Relaxed surfaces of BeP2 (C2/c)

Miller indices refer to the conventional cell with roughly a = 10.0 Å, b = 10.0 Å, c = 7.9 Å, beta = 108.5°. A slab's termination, or an adsorbate's site, needn't be the most stable one. Unless it was free, the lattice is the bulk crystal's, which may come from another functional.

A (11-1) slab with O added as an adsorbate (16 Be, 1 O and 32 P atoms), relaxed in r2SCAN with the first 30 atoms held:
49
Lattice="7.0991 0 0 -1.7698 9.2155 0 0 0 23.1273" pbc="T T F"
P -0.929 5.697 5.403
P 2.699 5.666 5.403
P 4.423 8.748 5.422
Be 0.89 8.666 6.009
Be 0.871 2.628 6.09
Be 4.446 2.64 6.092
P 0.893 6.613 6.232
P 0.844 0.519 6.318
P 4.467 0.534 6.345
P 2.65 3.686 6.324
P 6.218 3.717 6.304
Be 4.427 6.736 6.255
Be 0.893 6.632 8.39
P 4.429 6.661 8.404
P 0.867 0.494 8.541
P 4.456 0.531 8.573
P 2.693 3.558 8.565
P 6.185 3.571 8.553
Be 2.635 1.475 9.209
Be 6.238 1.499 9.239
P 0.891 4.648 9.23
Be 4.437 4.693 9.244
P -0.862 7.624 9.223
P 2.636 7.649 9.243
P 2.693 1.566 11.384
P 6.191 1.592 11.405
Be 0.893 4.523 11.383
P 4.438 4.567 11.398
Be -0.909 7.716 11.388
Be 2.695 7.74 11.418
P 2.634 5.668 12.029
P 0.867 8.68 12.031
P -0.854 5.651 12.055
P 4.469 8.717 12.07
P 0.901 2.559 12.223
Be 4.434 2.554 12.322
P 0.821 8.684 14.232
P -0.875 5.558 14.296
P 2.67 5.638 14.254
P 4.536 8.691 14.269
Be 0.908 2.531 14.375
P 4.43 2.791 14.515
Be 0.864 6.632 14.495
Be 4.48 6.62 14.513
Be 4.441 0.279 14.848
P 0.914 0.5 15.193
P 6.303 3.644 15.248
P 2.589 3.725 15.24
O 4.393 1.578 15.549

A (11-1) slab with O added as an adsorbate (16 Be, 1 O and 32 P atoms), relaxed in r2SCAN with the first 30 atoms held:
49
Lattice="7.0991 0 0 -1.7698 9.2155 0 0 0 23.1273" pbc="T T F"
P -0.929 5.697 5.403
P 2.699 5.666 5.403
P 4.423 8.748 5.422
Be 0.89 8.666 6.009
Be 0.871 2.628 6.09
Be 4.446 2.64 6.092
P 0.893 6.613 6.232
P 0.844 0.519 6.318
P 4.467 0.534 6.345
P 2.65 3.686 6.324
P 6.218 3.717 6.304
Be 4.427 6.736 6.255
Be 0.893 6.632 8.39
P 4.429 6.661 8.404
P 0.867 0.494 8.541
P 4.456 0.531 8.573
P 2.693 3.558 8.565
P 6.185 3.571 8.553
Be 2.635 1.475 9.209
Be 6.238 1.499 9.239
P 0.891 4.648 9.23
Be 4.437 4.693 9.244
P -0.862 7.624 9.223
P 2.636 7.649 9.243
P 2.693 1.566 11.384
P 6.191 1.592 11.405
Be 0.893 4.523 11.383
P 4.438 4.567 11.398
Be -0.909 7.716 11.388
Be 2.695 7.74 11.418
P -0.855 5.644 12.078
P 2.64 5.66 12.053
P 0.873 8.685 12.063
P 4.462 8.72 12.094
P 0.901 2.556 12.222
Be 4.431 2.584 12.23
P -0.884 5.5 14.328
P 2.678 5.575 14.268
P 0.854 8.694 14.293
P 4.487 8.688 14.318
Be 0.84 2.446 14.371
P 4.46 2.594 14.389
Be 4.444 0.542 14.635
Be 0.878 6.593 14.554
Be 4.469 6.588 14.563
P 0.893 0.463 15.226
P 2.561 3.497 15.176
P 6.253 3.529 15.244
O 2.638 3.806 16.637

A (11-1) slab with S added as an adsorbate (16 Be, 32 P and 1 S atoms), relaxed in r2SCAN with the first 30 atoms held:
49
Lattice="7.0991 0 0 -1.7698 9.2155 0 0 0 23.1273" pbc="T T F"
P -0.929 5.697 5.403
P 2.699 5.666 5.403
P 4.423 8.748 5.422
Be 0.89 8.666 6.009
Be 0.871 2.628 6.09
Be 4.446 2.64 6.092
P 0.893 6.613 6.232
P 0.844 0.519 6.318
P 4.467 0.534 6.345
P 2.65 3.686 6.324
P 6.218 3.717 6.304
Be 4.427 6.736 6.255
Be 0.893 6.632 8.39
P 4.429 6.661 8.404
P 0.867 0.494 8.541
P 4.456 0.531 8.573
P 2.693 3.558 8.565
P 6.185 3.571 8.553
Be 2.635 1.475 9.209
Be 6.238 1.499 9.239
P 0.891 4.648 9.23
Be 4.437 4.693 9.244
P -0.862 7.624 9.223
P 2.636 7.649 9.243
P 2.693 1.566 11.384
P 6.191 1.592 11.405
Be 0.893 4.523 11.383
P 4.438 4.567 11.398
Be -0.909 7.716 11.388
Be 2.695 7.74 11.418
P 0.878 8.682 12.029
P -0.855 5.646 12.08
P 2.635 5.659 12.074
P 4.458 8.72 12.066
P 0.9 2.541 12.234
Be 4.436 2.588 12.246
P 0.9 8.693 14.243
P -0.893 5.534 14.329
P 2.676 5.56 14.319
P 4.442 8.71 14.275
Be 0.899 2.57 14.409
P 4.435 2.635 14.407
Be 0.875 6.603 14.599
Be 4.457 6.614 14.599
Be 4.435 0.589 14.658
P 0.905 0.528 15.111
P 2.64 3.59 15.254
P 6.243 3.565 15.253
S -0.817 9.158 16.994

A (11-1) slab with S added as an adsorbate (16 Be, 32 P and 1 S atoms), relaxed in r2SCAN with the first 30 atoms held:
49
Lattice="7.0991 0 0 -1.7698 9.2155 0 0 0 23.1273" pbc="T T F"
P -0.929 5.697 5.403
P 2.699 5.666 5.403
P 4.423 8.748 5.422
Be 0.89 8.666 6.009
Be 0.871 2.628 6.09
Be 4.446 2.64 6.092
P 0.893 6.613 6.232
P 0.844 0.519 6.318
P 4.467 0.534 6.345
P 2.65 3.686 6.324
P 6.218 3.717 6.304
Be 4.427 6.736 6.255
Be 0.893 6.632 8.39
P 4.429 6.661 8.404
P 0.867 0.494 8.541
P 4.456 0.531 8.573
P 2.693 3.558 8.565
P 6.185 3.571 8.553
Be 2.635 1.475 9.209
Be 6.238 1.499 9.239
P 0.891 4.648 9.23
Be 4.437 4.693 9.244
P -0.862 7.624 9.223
P 2.636 7.649 9.243
P 2.693 1.566 11.384
P 6.191 1.592 11.405
Be 0.893 4.523 11.383
P 4.438 4.567 11.398
Be -0.909 7.716 11.388
Be 2.695 7.74 11.418
P 2.615 5.664 11.865
P -0.869 5.651 12.118
P 0.87 8.687 12.074
P 0.917 2.566 12.241
Be 4.432 2.593 12.229
P 4.458 8.704 12.165
P 2.635 5.715 14.003
P 0.84 8.724 14.313
Be 0.861 2.497 14.432
P 4.509 2.637 14.404
P -0.962 5.554 14.367
P 4.462 8.65 14.427
Be 0.826 6.62 14.538
Be 4.436 0.567 14.674
Be 4.304 6.439 14.994
P 2.72 3.804 15.066
P 0.89 0.498 15.252
P 6.29 3.573 15.253
S 3.327 5.084 16.616

A (11-1) slab with S added as an adsorbate (16 Be, 32 P and 1 S atoms), relaxed in r2SCAN with the first 30 atoms held:
49
Lattice="7.0991 0 0 -1.7698 9.2155 0 0 0 23.1273" pbc="T T F"
P -0.929 5.697 5.403
P 2.699 5.666 5.403
P 4.423 8.748 5.422
Be 0.89 8.666 6.009
Be 0.871 2.628 6.09
Be 4.446 2.64 6.092
P 0.893 6.613 6.232
P 0.844 0.519 6.318
P 4.467 0.534 6.345
P 2.65 3.686 6.324
P 6.218 3.717 6.304
Be 4.427 6.736 6.255
Be 0.893 6.632 8.39
P 4.429 6.661 8.404
P 0.867 0.494 8.541
P 4.456 0.531 8.573
P 2.693 3.558 8.565
P 6.185 3.571 8.553
Be 2.635 1.475 9.209
Be 6.238 1.499 9.239
P 0.891 4.648 9.23
Be 4.437 4.693 9.244
P -0.862 7.624 9.223
P 2.636 7.649 9.243
P 2.693 1.566 11.384
P 6.191 1.592 11.405
Be 0.893 4.523 11.383
P 4.438 4.567 11.398
Be -0.909 7.716 11.388
Be 2.695 7.74 11.418
P 2.632 5.672 11.86
P -0.857 5.652 12.118
P 0.878 8.663 12.136
P 4.465 8.725 12.114
P 0.897 2.559 12.211
Be 4.403 2.604 12.27
P 2.692 5.72 13.994
P 4.477 8.757 14.345
Be 0.793 2.489 14.363
P -0.843 5.55 14.379
P 0.859 8.628 14.41
P 4.38 2.67 14.511
Be 4.49 6.638 14.56
Be 4.383 0.583 14.703
P 2.464 3.798 14.97
Be 1.016 6.427 14.982
P 0.907 0.512 15.242
P 6.211 3.575 15.285
S 2.069 5.054 16.616

A (11-1) slab with S added as an adsorbate (16 Be, 32 P and 1 S atoms, net moment 0.7 μB), relaxed in r2SCAN with the first 30 atoms held:
49
Lattice="7.0991 0 0 -1.7698 9.2155 0 0 0 23.1273" pbc="T T F"
P -0.929 5.697 5.403
P 2.699 5.666 5.403
P 4.423 8.748 5.422
Be 0.89 8.666 6.009
Be 0.871 2.628 6.09
Be 4.446 2.64 6.092
P 0.893 6.613 6.232
P 0.844 0.519 6.318
P 4.467 0.534 6.345
P 2.65 3.686 6.324
P 6.218 3.717 6.304
Be 4.427 6.736 6.255
Be 0.893 6.632 8.39
P 4.429 6.661 8.404
P 0.867 0.494 8.541
P 4.456 0.531 8.573
P 2.693 3.558 8.565
P 6.185 3.571 8.553
Be 2.635 1.475 9.209
Be 6.238 1.499 9.239
P 0.891 4.648 9.23
Be 4.437 4.693 9.244
P -0.862 7.624 9.223
P 2.636 7.649 9.243
P 2.693 1.566 11.384
P 6.191 1.592 11.405
Be 0.893 4.523 11.383
P 4.438 4.567 11.398
Be -0.909 7.716 11.388
Be 2.695 7.74 11.418
P 2.633 5.649 12.021
P 0.865 8.679 12.013
P 4.479 8.718 12.032
P 0.898 2.558 12.203
P -0.886 5.673 12.195
Be 4.44 2.559 12.267
P 2.675 5.488 14.194
P 0.867 8.737 14.18
P 4.499 8.752 14.187
Be 0.917 2.482 14.36
P 4.401 2.442 14.524
P -0.995 5.667 14.479
P 6.221 3.56 14.975
Be 4.463 0.198 15.123
P 0.912 0.463 15.118
Be 4.08 6.877 15.103
P 2.635 3.569 15.183
Be 1.456 6.945 15.153
S 2.759 7.73 16.553

A (11-1) slab (16 Be and 32 P atoms), relaxed in HSE06+D4 with the first 30 atoms held:
48
Lattice="7.0991 0 0 -1.7698 9.2155 0 0 0 23.1273" pbc="T T F"
P -0.929 5.697 5.403
P 2.699 5.666 5.403
P 4.423 8.748 5.422
Be 0.89 8.666 6.009
Be 0.871 2.628 6.09
Be 4.446 2.64 6.092
P 0.893 6.613 6.232
P 0.844 0.519 6.318
P 4.467 0.534 6.345
P 2.65 3.686 6.324
P 6.218 3.717 6.304
Be 4.427 6.736 6.255
Be 0.893 6.632 8.39
P 4.429 6.661 8.404
P 0.867 0.494 8.541
P 4.456 0.531 8.573
P 2.693 3.558 8.565
P 6.185 3.571 8.553
Be 2.635 1.475 9.209
Be 6.238 1.499 9.239
P 0.891 4.648 9.23
Be 4.437 4.693 9.244
P -0.862 7.624 9.223
P 2.636 7.649 9.243
P 2.693 1.566 11.384
P 6.191 1.592 11.405
Be 0.893 4.523 11.383
P 4.438 4.567 11.398
Be -0.909 7.716 11.388
Be 2.695 7.74 11.418
P -0.86 5.644 12.044
P 2.64 5.658 12.031
P 0.872 8.684 12.028
P 4.464 8.723 12.06
P 0.9 2.551 12.202
Be 4.436 2.579 12.204
P 2.681 5.531 14.249
P 0.862 8.68 14.236
Be 0.902 2.486 14.327
P 4.437 2.602 14.331
P -0.891 5.501 14.269
P 4.488 8.699 14.264
Be 0.883 6.572 14.488
Be 4.458 6.59 14.488
Be 4.44 0.55 14.557
P 0.907 0.474 15.143
P 2.638 3.547 15.154
P 6.25 3.516 15.155

A (11-1) slab with O added as an adsorbate (16 Be, 1 O and 32 P atoms), relaxed in HSE06+D4 with the first 30 atoms held:
49
Lattice="7.0991 0 0 -1.7698 9.2155 0 0 0 23.1273" pbc="T T F"
P -0.929 5.697 5.403
P 2.699 5.666 5.403
P 4.423 8.748 5.422
Be 0.89 8.666 6.009
Be 0.871 2.628 6.09
Be 4.446 2.64 6.092
P 0.893 6.613 6.232
P 0.844 0.519 6.318
P 4.467 0.534 6.345
P 2.65 3.686 6.324
P 6.218 3.717 6.304
Be 4.427 6.736 6.255
Be 0.893 6.632 8.39
P 4.429 6.661 8.404
P 0.867 0.494 8.541
P 4.456 0.531 8.573
P 2.693 3.558 8.565
P 6.185 3.571 8.553
Be 2.635 1.475 9.209
Be 6.238 1.499 9.239
P 0.891 4.648 9.23
Be 4.437 4.693 9.244
P -0.862 7.624 9.223
P 2.636 7.649 9.243
P 2.693 1.566 11.384
P 6.191 1.592 11.405
Be 0.893 4.523 11.383
P 4.438 4.567 11.398
Be -0.909 7.716 11.388
Be 2.695 7.74 11.418
P -0.858 5.651 12.026
P 2.637 5.668 11.998
P 0.866 8.68 12.004
P 4.47 8.718 12.044
P 0.901 2.557 12.201
Be 4.435 2.552 12.283
P -0.877 5.557 14.244
P 2.672 5.644 14.201
P 0.818 8.677 14.189
P 4.543 8.689 14.227
Be 0.91 2.537 14.327
P 4.43 2.795 14.432
Be 0.862 6.627 14.446
Be 4.482 6.62 14.462
Be 4.441 0.269 14.782
P 0.917 0.507 15.134
P 6.294 3.636 15.174
P 2.599 3.722 15.162
O 4.387 1.578 15.45

A (11-1) slab with S added as an adsorbate (16 Be, 32 P and 1 S atoms), relaxed in HSE06+D4 with the first 30 atoms held:
49
Lattice="7.0991 0 0 -1.7698 9.2155 0 0 0 23.1273" pbc="T T F"
P -0.929 5.697 5.403
P 2.699 5.666 5.403
P 4.423 8.748 5.422
Be 0.89 8.666 6.009
Be 0.871 2.628 6.09
Be 4.446 2.64 6.092
P 0.893 6.613 6.232
P 0.844 0.519 6.318
P 4.467 0.534 6.345
P 2.65 3.686 6.324
P 6.218 3.717 6.304
Be 4.427 6.736 6.255
Be 0.893 6.632 8.39
P 4.429 6.661 8.404
P 0.867 0.494 8.541
P 4.456 0.531 8.573
P 2.693 3.558 8.565
P 6.185 3.571 8.553
Be 2.635 1.475 9.209
Be 6.238 1.499 9.239
P 0.891 4.648 9.23
Be 4.437 4.693 9.244
P -0.862 7.624 9.223
P 2.636 7.649 9.243
P 2.693 1.566 11.384
P 6.191 1.592 11.405
Be 0.893 4.523 11.383
P 4.438 4.567 11.398
Be -0.909 7.716 11.388
Be 2.695 7.74 11.418
P 2.618 5.665 11.826
P 0.868 8.686 12.049
P -0.871 5.649 12.086
P 4.46 8.706 12.144
P 0.916 2.563 12.221
Be 4.433 2.588 12.198
P 2.632 5.716 13.95
P 4.508 2.637 14.339
P -0.971 5.553 14.309
P 0.834 8.722 14.267
Be 0.862 2.504 14.387
P 4.461 8.65 14.382
Be 0.817 6.616 14.473
Be 4.433 0.566 14.607
Be 4.297 6.431 14.943
P 2.724 3.798 14.983
P 0.887 0.503 15.193
P 6.282 3.575 15.189
S 3.345 5.081 16.522

A (11-1) slab with S added as an adsorbate (16 Be, 32 P and 1 S atoms), relaxed in HSE06+D4 with the first 30 atoms held:
49
Lattice="7.0991 0 0 -1.7698 9.2155 0 0 0 23.1273" pbc="T T F"
P -0.929 5.697 5.403
P 2.699 5.666 5.403
P 4.423 8.748 5.422
Be 0.89 8.666 6.009
Be 0.871 2.628 6.09
Be 4.446 2.64 6.092
P 0.893 6.613 6.232
P 0.844 0.519 6.318
P 4.467 0.534 6.345
P 2.65 3.686 6.324
P 6.218 3.717 6.304
Be 4.427 6.736 6.255
Be 0.893 6.632 8.39
P 4.429 6.661 8.404
P 0.867 0.494 8.541
P 4.456 0.531 8.573
P 2.693 3.558 8.565
P 6.185 3.571 8.553
Be 2.635 1.475 9.209
Be 6.238 1.499 9.239
P 0.891 4.648 9.23
Be 4.437 4.693 9.244
P -0.862 7.624 9.223
P 2.636 7.649 9.243
P 2.693 1.566 11.384
P 6.191 1.592 11.405
Be 0.893 4.523 11.383
P 4.438 4.567 11.398
Be -0.909 7.716 11.388
Be 2.695 7.74 11.418
P 2.639 5.659 12.045
P 0.877 8.682 11.996
P 4.459 8.721 12.039
P -0.859 5.645 12.051
P 0.9 2.538 12.215
Be 4.436 2.583 12.213
P 0.897 8.689 14.19
P 4.44 8.709 14.232
P 4.433 2.633 14.344
P -0.898 5.532 14.276
P 2.676 5.561 14.267
Be 0.897 2.568 14.362
Be 4.43 0.588 14.598
Be 0.87 6.599 14.553
Be 4.456 6.614 14.552
P 0.909 0.518 15.039
P 2.644 3.583 15.185
P 6.237 3.557 15.185
S -0.779 9.098 16.905
